Relaxed structures: F-43m GaAs(110) on I-42d AgAlTe2(101)

6 cells of GaAs(110) on 3 of AgAlTe2(101), with [1-14] along [1-3-1]; the film is strained by −1.8% and −2.9% in the plane and +1.4% along its normal. The learned potential PET-MAD placed the film on the substrate, for up to three pairs of terminations. DFT then relaxed up to 6 Å on each side of the interface, with the rest of the substrate held and the rest of the film rigid, and the same atoms of each slab alone.

The interface (24 Ag, 24 Al, 72 As, 72 Ga and 48 Te atoms), relaxed in r2SCAN+rVV10:
240
Lattice="9.5066 6.7986 0 -9.5066 6.7986 0 0 0 60.48" pbc="T T F"
Te -2.223 3.923 7.494
Te 4.115 3.923 7.494
Te 0.946 10.721 7.494
Ag -0.236 2.425 8.312
Ag -3.405 9.223 8.312
Ag 2.933 9.223 8.312
Ag -6.717 5.281 8.964
Ag -0.379 5.281 8.964
Ag 5.958 5.281 8.964
Te -7.758 7.901 9.424
Te -1.42 7.901 9.424
Te 4.918 7.901 9.424
Al -3.079 3.264 9.841
Al 3.259 3.264 9.841
Al 0.09 10.063 9.841
Te -4.579 5.293 10.664
Te 1.759 5.293 10.664
Te -1.41 12.092 10.664
Al 0.016 0.611 11.343
Al -3.153 7.41 11.343
Al 3.185 7.41 11.343
Te -1.575 2.606 11.914
Te -4.743 9.405 11.914
Te 1.594 9.405 11.914
Ag -6.338 4.735 12.746
Ag 0 4.735 12.746
Ag 6.338 4.735 12.746
Te -8.051 6.804 13.447
Te -1.713 6.804 13.447
Te 4.625 6.804 13.447
Ag -6.338 8.873 14.147
Ag 0 8.873 14.147
Ag 6.338 8.873 14.147
Te -4.753 4.203 14.962
Te 1.584 4.203 14.962
Te -1.584 11.002 14.962
Al -3.169 6.212 15.549
Al 3.169 6.212 15.549
Al 0 13.011 15.549
Te -1.456 1.482 16.25
Te -4.625 8.281 16.25
Te 1.713 8.281 16.25
Al 0 3.551 16.951
Al -3.169 10.35 16.951
Al 3.169 10.35 16.951
Te -1.584 5.56 17.538
Te 4.753 5.56 17.538
Te 1.584 12.359 17.538
Ag -6.338 7.689 18.353
Ag 0 7.689 18.353
Ag 6.338 7.689 18.353
Te 1.456 2.959 19.054
Te -1.713 9.758 19.054
Te 4.625 9.758 19.054
Ag -3.169 5.028 19.755
Ag 3.169 5.028 19.755
Ag 0 11.827 19.755
Te -4.753 7.157 20.569
Te 1.584 7.157 20.569
Te 7.922 7.157 20.569
Al 0 2.368 21.156
Al -3.169 9.166 21.156
Al 3.169 9.166 21.156
Te -1.456 4.436 21.857
Te 4.882 4.436 21.857
Te 1.713 11.235 21.857
Al -6.338 6.505 22.558
Al 0 6.505 22.558
Al 6.338 6.505 22.558
Te 1.584 1.716 23.145
Te -1.584 8.514 23.145
Te 4.753 8.514 23.145
Ag -3.322 3.966 23.881
Ag 3.205 3.795 23.955
Ag 0.005 10.693 24.033
Te 1.582 5.933 24.586
Te 7.63 5.92 24.707
Te -4.934 6.041 24.724
Ag 0.09 0.987 25.406
Ag 3.209 8.066 25.409
Ag -2.942 7.967 25.541
Te -1.479 3.265 25.845
Te -4.693 10.101 26.139
Te 1.414 9.955 26.314
Al 0.135 5.217 26.628
Al -6.364 5.028 26.703
Al 6.019 5.537 26.841
Te -1.232 7.211 27.597
Te -7.692 7.106 27.658
Te 4.767 7.719 27.749
Al -2.858 2.782 27.961
Al -5.969 9.116 28.232
Te -1.35 12.049 28.207
Te -4.252 5.059 28.38
Te 1.207 3.688 28.483
Al -0.083 9.645 28.726
As -2.026 2.164 30.213
Ga -4.486 9.233 30.232
Ga 1.537 10.908 30.224
As 4.602 4.84 30.26
As -8.271 6.606 30.314
As 1.325 7.178 30.254
Ga 8.296 6.667 30.389
As -1.985 9.129 30.372
As -5.487 4.133 30.491
Ga 2.226 4.957 30.54
Ga -1.039 6.949 30.559
Ga 5.123 8.758 30.668
Ga -1.183 3.334 32.296
As 1.228 3.472 32.293
Ga -4.494 5.584 32.325
As -2.064 5.57 32.28
As -5.084 7.939 32.272
Ga -7.474 7.98 32.288
Ga 5.136 5.522 32.458
As 7.545 5.661 32.477
Ga 1.835 7.912 32.475
Ga -1.273 10.142 32.453
As 1.139 10.212 32.54
As 4.249 7.766 32.625
As -1.972 2.268 34.379
As -5.174 4.53 34.422
Ga 1.914 4.45 34.42
Ga -1.29 6.699 34.384
As -8.3 6.857 34.36
Ga -4.424 8.955 34.408
As 4.324 4.441 34.465
As 1.113 6.731 34.459
Ga 8.314 6.786 34.459
As -2.029 9.002 34.453
Ga 5.129 9.053 34.464
Ga 1.929 11.359 34.478
Ga -1.25 3.354 36.454
As 1.152 3.372 36.454
Ga -4.419 5.62 36.454
As -2.017 5.638 36.454
Ga 5.088 5.62 36.454
As 7.49 5.638 36.454
Ga -7.588 7.886 36.454
As -5.185 7.904 36.454
Ga 1.919 7.886 36.454
As 4.321 7.904 36.454
Ga -1.25 10.152 36.454
As 1.152 10.171 36.454
As -2.017 2.239 38.479
As -5.185 4.505 38.479
Ga 1.919 4.487 38.479
As 4.321 4.505 38.479
As -8.354 6.771 38.479
Ga -1.25 6.753 38.479
As 1.152 6.771 38.479
Ga 8.257 6.753 38.479
Ga -4.419 9.019 38.479
As -2.016 9.038 38.479
Ga 5.088 9.019 38.479
Ga 1.919 11.285 38.479
Ga -1.25 3.354 40.504
As 1.152 3.372 40.504
Ga -4.419 5.62 40.504
As -2.017 5.638 40.504
Ga 5.088 5.62 40.504
As 7.49 5.638 40.504
Ga -7.588 7.886 40.504
As -5.185 7.904 40.504
Ga 1.919 7.886 40.504
As 4.321 7.904 40.504
Ga -1.25 10.152 40.504
As 1.152 10.171 40.504
As -2.017 2.239 42.529
As -5.185 4.505 42.529
Ga 1.919 4.487 42.528
As 4.321 4.505 42.529
As -8.354 6.771 42.529
Ga -1.25 6.753 42.528
As 1.152 6.771 42.529
Ga 8.257 6.753 42.528
Ga -4.419 9.019 42.528
As -2.016 9.038 42.529
Ga 5.088 9.019 42.528
Ga 1.919 11.285 42.528
Ga -1.25 3.354 44.553
As 1.152 3.372 44.553
Ga -4.419 5.62 44.553
As -2.017 5.638 44.553
Ga 5.088 5.62 44.553
As 7.49 5.638 44.553
Ga -7.588 7.886 44.553
As -5.185 7.904 44.553
Ga 1.919 7.886 44.553
As 4.321 7.904 44.553
Ga -1.25 10.152 44.553
As 1.152 10.171 44.553
As -2.017 2.239 46.578
As -5.185 4.505 46.578
Ga 1.919 4.487 46.578
As 4.321 4.505 46.578
As -8.354 6.771 46.578
Ga -1.25 6.753 46.578
As 1.152 6.771 46.578
Ga 8.257 6.753 46.578
Ga -4.419 9.019 46.578
As -2.016 9.038 46.578
Ga 5.088 9.019 46.578
Ga 1.919 11.285 46.578
Ga -1.239 3.368 48.579
As 1.169 3.394 48.622
Ga -4.408 5.634 48.579
Ga 5.098 5.634 48.579
As -2 5.66 48.622
As 7.506 5.66 48.622
Ga -7.577 7.9 48.579
As -5.169 7.927 48.622
Ga 1.93 7.9 48.579
As 4.337 7.926 48.622
Ga -1.239 10.166 48.579
As 1.169 10.193 48.622
As -2.014 2.235 50.596
As -5.183 4.502 50.596
As 4.323 4.502 50.596
As -8.352 6.768 50.596
As 1.154 6.768 50.596
As -2.014 9.034 50.596
Ga 1.914 4.472 50.721
Ga -1.255 6.738 50.721
Ga 8.251 6.738 50.721
Ga -4.424 9.005 50.721
Ga 5.082 9.005 50.721
Ga 1.914 11.271 50.721
Ga -0.998 3.687 52.222
Ga -4.167 5.953 52.222
Ga 5.339 5.953 52.222
Ga -7.336 8.22 52.222
Ga 2.17 8.22 52.222
Ga -0.999 10.486 52.222
As 1.283 3.533 52.917
As -1.886 5.799 52.917
As 7.621 5.799 52.917
As -5.055 8.065 52.917
As 4.452 8.065 52.917
As 1.283 10.331 52.917

The strained slab of F-43m GaAs(110) alone (72 As and 72 Ga atoms), relaxed in r2SCAN+rVV10:
144
Lattice="9.5066 6.7986 0 -9.5066 6.7986 0 0 0 35.84" pbc="T T F"
As -1.982 2.371 6.516
As -5.151 4.638 6.515
As 4.357 4.638 6.515
As -8.319 6.904 6.515
As 1.188 6.903 6.515
As -1.982 9.17 6.515
Ga 2.076 4.792 7.214
Ga -1.093 7.059 7.214
Ga 8.414 7.058 7.214
Ga -4.263 9.325 7.214
Ga 5.244 9.325 7.214
Ga 2.075 11.591 7.214
Ga -1.347 3.304 8.713
Ga -4.516 5.57 8.712
Ga 4.99 5.57 8.713
Ga -7.685 7.836 8.712
Ga 1.822 7.836 8.712
Ga -1.347 10.102 8.712
As 1.065 3.337 8.837
As -2.104 5.604 8.837
As 7.402 5.604 8.837
As -5.273 7.87 8.837
As 4.234 7.87 8.837
As 1.065 10.136 8.837
As -2.089 2.229 10.807
As -5.258 4.495 10.807
As 4.249 4.495 10.807
As -8.427 6.762 10.807
As 1.08 6.762 10.807
As -2.089 9.028 10.807
Ga 1.841 4.467 10.859
Ga -1.328 6.733 10.859
Ga 8.178 6.733 10.86
Ga -4.497 8.999 10.859
Ga 5.01 8.999 10.859
Ga 1.841 11.266 10.859
Ga -1.339 3.321 12.858
As 1.063 3.339 12.858
Ga -4.508 5.587 12.858
As -2.105 5.605 12.858
Ga 4.999 5.587 12.858
As 7.401 5.605 12.858
Ga -7.677 7.853 12.858
As -5.274 7.871 12.858
Ga 1.83 7.853 12.858
As 4.232 7.871 12.858
Ga -1.339 10.119 12.858
As 1.063 10.138 12.858
As -2.105 2.206 14.883
As -5.274 4.472 14.883
Ga 1.83 4.454 14.883
As 4.232 4.472 14.883
As -8.443 6.738 14.883
Ga -1.339 6.72 14.883
As 1.063 6.738 14.883
Ga 8.168 6.72 14.883
Ga -4.508 8.986 14.883
As -2.105 9.005 14.883
Ga 4.999 8.986 14.883
Ga 1.83 11.252 14.883
Ga -1.339 3.321 16.908
As 1.063 3.339 16.908
Ga -4.508 5.587 16.908
As -2.105 5.605 16.908
Ga 4.999 5.587 16.908
As 7.401 5.605 16.908
Ga -7.677 7.853 16.908
As -5.274 7.871 16.908
Ga 1.83 7.853 16.908
As 4.232 7.871 16.908
Ga -1.339 10.119 16.908
As 1.063 10.138 16.908
As -2.105 2.206 18.933
As -5.274 4.472 18.933
Ga 1.83 4.454 18.933
As 4.232 4.472 18.933
As -8.443 6.738 18.933
Ga -1.339 6.72 18.933
As 1.063 6.738 18.933
Ga 8.168 6.72 18.933
Ga -4.508 8.986 18.933
As -2.105 9.005 18.933
Ga 4.999 8.986 18.933
Ga 1.83 11.252 18.933
Ga -1.339 3.321 20.957
As 1.063 3.339 20.958
Ga -4.508 5.587 20.957
As -2.105 5.605 20.958
Ga 4.999 5.587 20.957
As 7.401 5.605 20.958
Ga -7.677 7.853 20.957
As -5.274 7.871 20.958
Ga 1.83 7.853 20.957
As 4.232 7.871 20.958
Ga -1.339 10.119 20.957
As 1.063 10.138 20.958
As -2.105 2.206 22.982
As -5.274 4.472 22.982
Ga 1.83 4.454 22.982
As 4.232 4.472 22.982
As -8.443 6.738 22.982
Ga -1.339 6.72 22.982
As 1.063 6.738 22.982
Ga 8.168 6.72 22.982
Ga -4.508 8.986 22.982
As -2.105 9.005 22.982
Ga 4.999 8.986 22.982
Ga 1.83 11.252 22.982
Ga -1.328 3.335 24.983
As 1.08 3.361 25.026
Ga -4.497 5.601 24.983
As -2.089 5.627 25.026
Ga 5.01 5.601 24.983
As 7.417 5.627 25.026
Ga -7.666 7.867 24.983
As -5.258 7.894 25.026
Ga 1.841 7.867 24.983
As 4.248 7.894 25.026
Ga -1.328 10.133 24.983
As 1.08 10.16 25.026
As -2.103 2.202 27.001
As -5.272 4.469 27.001
As 4.234 4.469 27.001
As -8.441 6.735 27.001
As 1.066 6.735 27.001
As -2.103 9.001 27.001
Ga 1.825 4.439 27.125
Ga -1.344 6.705 27.125
Ga 8.162 6.705 27.125
Ga -4.513 8.972 27.125
Ga 4.994 8.972 27.125
Ga 1.825 11.238 27.125
Ga -1.087 3.654 28.626
Ga -4.256 5.92 28.626
Ga 5.25 5.92 28.626
Ga -7.425 8.187 28.626
Ga 2.082 8.187 28.626
Ga -1.087 10.453 28.626
As 1.194 3.5 29.321
As -1.975 5.766 29.321
As 7.532 5.766 29.321
As -5.144 8.032 29.321
As 4.363 8.032 29.321
As 1.194 10.298 29.321

The interface (24 Ag, 24 Al, 72 As, 72 Ga and 48 Te atoms), relaxed in r2SCAN+rVV10:
240
Lattice="9.5066 6.7986 0 -9.5066 6.7986 0 0 0 60.48" pbc="T T F"
Te -7.851 7.977 7.465
Te -1.513 7.977 7.465
Te 4.825 7.977 7.465
Te -4.704 5.383 8.423
Te 1.634 5.383 8.423
Te -1.535 12.182 8.423
Al -3.585 3.091 8.716
Al 2.753 3.091 8.716
Al -0.416 9.89 8.716
Al 0.004 0.51 9.341
Al -3.165 7.308 9.341
Al 3.173 7.308 9.341
Te -1.454 2.64 10.07
Te -4.623 9.439 10.07
Te 1.715 9.439 10.07
Ag -6.191 4.862 10.719
Ag 0.147 4.862 10.719
Ag 6.484 4.862 10.719
Te -8.073 6.777 11.491
Te -1.735 6.777 11.491
Te 4.602 6.777 11.491
Ag -6.358 8.859 12.17
Ag -0.02 8.859 12.17
Ag 6.318 8.859 12.17
Te -4.753 4.203 13.012
Te 1.584 4.203 13.012
Te -1.584 11.002 13.012
Al -3.169 6.212 13.6
Al 3.169 6.212 13.6
Al 0 13.011 13.6
Te -1.456 1.482 14.301
Te -4.625 8.281 14.301
Te 1.713 8.281 14.301
Al 0 3.551 15.001
Al -3.169 10.35 15.001
Al 3.169 10.35 15.001
Te -1.584 5.56 15.589
Te 4.753 5.56 15.589
Te 1.584 12.359 15.589
Ag -6.338 7.689 16.403
Ag 0 7.689 16.403
Ag 6.338 7.689 16.403
Te 1.456 2.959 17.104
Te -1.713 9.758 17.104
Te 4.625 9.758 17.104
Ag -3.169 5.028 17.805
Ag 3.169 5.028 17.805
Ag 0 11.827 17.805
Te -4.753 7.157 18.62
Te 1.584 7.157 18.62
Te 7.922 7.157 18.62
Al 0 2.368 19.207
Al -3.169 9.166 19.207
Al 3.169 9.166 19.207
Te -1.456 4.436 19.908
Te 4.882 4.436 19.908
Te 1.713 11.235 19.908
Al -6.338 6.505 20.609
Al 0 6.505 20.609
Al 6.338 6.505 20.609
Te 1.584 1.716 21.196
Te -1.584 8.514 21.196
Te 4.753 8.514 21.196
Ag -3.169 3.845 22.01
Ag 3.169 3.845 22.01
Ag 0 10.643 22.01
Te -4.882 5.913 22.711
Te 1.456 5.913 22.711
Te 7.794 5.913 22.711
Ag 0 1.184 23.412
Ag -3.169 7.982 23.412
Ag 3.169 7.982 23.412
Te -4.729 10.131 24.186
Te 1.566 10.114 24.197
Te -1.569 3.292 24.256
Al -6.313 5.272 24.78
Al 0.032 5.335 24.833
Al 6.242 5.417 24.811
Te -7.767 7.37 25.487
Te -1.403 7.429 25.51
Te 4.694 7.329 25.765
Al -3.223 2.555 26.194
Al 3.276 2.603 26.208
Al -0.071 9.606 26.193
Te -4.53 4.765 26.599
Te -1.541 11.74 26.745
Te 1.684 4.661 26.784
Ag -2.571 6.377 27.84
Ag -9.038 6.978 27.873
Ag -6.918 5.189 27.974
Te -4.593 8.446 27.968
Te -1.481 2.191 28.235
Ag 2.688 6.885 28.229
Te 1.475 9.396 28.239
Ag -0.491 4.718 28.58
Ag -2.813 10.671 28.905
Ga -1.61 6.401 30.184
As -5.45 4.121 30.305
As 4.128 4.227 30.343
As 0.956 6.427 30.342
As 0.751 12.873 30.271
Ga 7.876 5.67 30.528
As 6.994 8.054 30.453
As -2.276 8.754 30.579
Ga -4.689 8.733 30.669
Ga 1.661 10.653 30.653
Ga 1.788 4.272 30.845
Ga 4.697 8.721 30.834
As -2.312 5.156 32.309
As 0.781 2.746 32.43
Ga -1.64 2.805 32.364
Ga -4.726 5.033 32.447
Ga -8.018 7.222 32.363
As -5.601 7.308 32.428
Ga 4.689 5.055 32.545
Ga 1.512 7.261 32.563
As 3.931 7.35 32.641
As 0.782 9.56 32.619
Ga -1.62 9.56 32.705
As -2.421 11.822 32.708
As -2.358 1.735 34.488
Ga 1.517 3.859 34.527
As 3.92 3.911 34.549
As -5.514 3.988 34.527
Ga -1.641 6.09 34.487
Ga -4.844 8.406 34.503
As 0.802 13.012 34.504
As 0.762 6.148 34.571
Ga 7.914 6.252 34.602
As -2.432 8.374 34.616
Ga 4.746 8.507 34.607
Ga 1.589 10.725 34.571
Ga -1.625 2.774 36.57
As 0.778 2.792 36.571
Ga -4.793 5.04 36.57
Ga 4.713 5.04 36.57
As -2.391 5.058 36.571
Ga -7.962 7.306 36.57
As -5.56 7.324 36.571
Ga 1.544 7.306 36.57
As 3.947 7.324 36.571
Ga -1.624 9.572 36.57
As 0.778 9.591 36.571
As -2.391 11.857 36.571
Ga 1.544 3.907 38.595
As 3.947 3.925 38.595
Ga -1.624 6.173 38.595
As 0.778 6.191 38.595
Ga 7.882 6.173 38.595
Ga -4.793 8.439 38.595
Ga 4.713 8.439 38.595
As -2.391 8.457 38.595
As 7.116 8.457 38.595
Ga 1.544 10.705 38.595
As 3.947 10.724 38.595
As 0.778 12.99 38.595
Ga -1.625 2.774 40.62
As 0.778 2.792 40.62
Ga -4.793 5.04 40.62
Ga 4.713 5.04 40.62
As -2.391 5.058 40.62
Ga -7.962 7.306 40.62
As -5.56 7.324 40.62
Ga 1.544 7.306 40.62
As 3.947 7.324 40.62
Ga -1.624 9.572 40.62
As 0.778 9.591 40.62
As -2.391 11.857 40.62
Ga 1.544 3.907 42.645
As 3.947 3.925 42.645
Ga -1.624 6.173 42.645
As 0.778 6.191 42.645
Ga 7.882 6.173 42.645
Ga -4.793 8.439 42.645
Ga 4.713 8.439 42.645
As -2.391 8.457 42.645
As 7.116 8.457 42.645
Ga 1.544 10.705 42.645
As 3.947 10.724 42.645
As 0.778 12.99 42.645
Ga -1.625 2.774 44.669
As 0.778 2.792 44.67
Ga -4.793 5.04 44.669
Ga 4.713 5.04 44.669
As -2.391 5.058 44.67
Ga -7.962 7.306 44.669
As -5.56 7.324 44.67
Ga 1.544 7.306 44.669
As 3.947 7.324 44.67
Ga -1.624 9.572 44.669
As 0.778 9.591 44.67
As -2.391 11.857 44.67
Ga 1.544 3.907 46.694
As 3.947 3.925 46.695
Ga -1.624 6.173 46.694
As 0.778 6.191 46.695
Ga 7.882 6.173 46.694
Ga -4.793 8.439 46.694
Ga 4.713 8.439 46.694
As -2.391 8.457 46.695
As 7.116 8.457 46.695
Ga 1.544 10.705 46.694
As 3.947 10.724 46.695
As 0.778 12.99 46.695
Ga -1.614 2.788 48.695
As 0.794 2.814 48.738
Ga -4.783 5.054 48.695
As -2.375 5.08 48.738
Ga 4.724 5.054 48.695
Ga -7.952 7.32 48.695
As -5.544 7.346 48.738
Ga 1.555 7.32 48.695
As 3.963 7.346 48.738
Ga -1.614 9.586 48.695
As 0.794 9.613 48.738
As -2.375 11.879 48.738
As 3.949 3.921 50.713
As 0.78 6.188 50.713
As -2.389 8.454 50.713
As 7.118 8.454 50.713
As 3.949 10.72 50.713
As 0.78 12.986 50.713
Ga 1.539 3.892 50.837
Ga -1.63 6.158 50.837
Ga 7.877 6.158 50.837
Ga -4.799 8.425 50.837
Ga 4.708 8.425 50.837
Ga 1.539 10.691 50.837
Ga -1.373 3.107 52.338
Ga -4.542 5.373 52.338
Ga 4.965 5.373 52.338
Ga -7.711 7.64 52.338
Ga 1.796 7.639 52.338
Ga -1.373 9.906 52.338
As 0.908 2.953 53.033
As -2.26 5.219 53.033
As 7.246 5.219 53.033
As -5.429 7.485 53.033
As 4.077 7.485 53.033
As 0.908 9.751 53.033
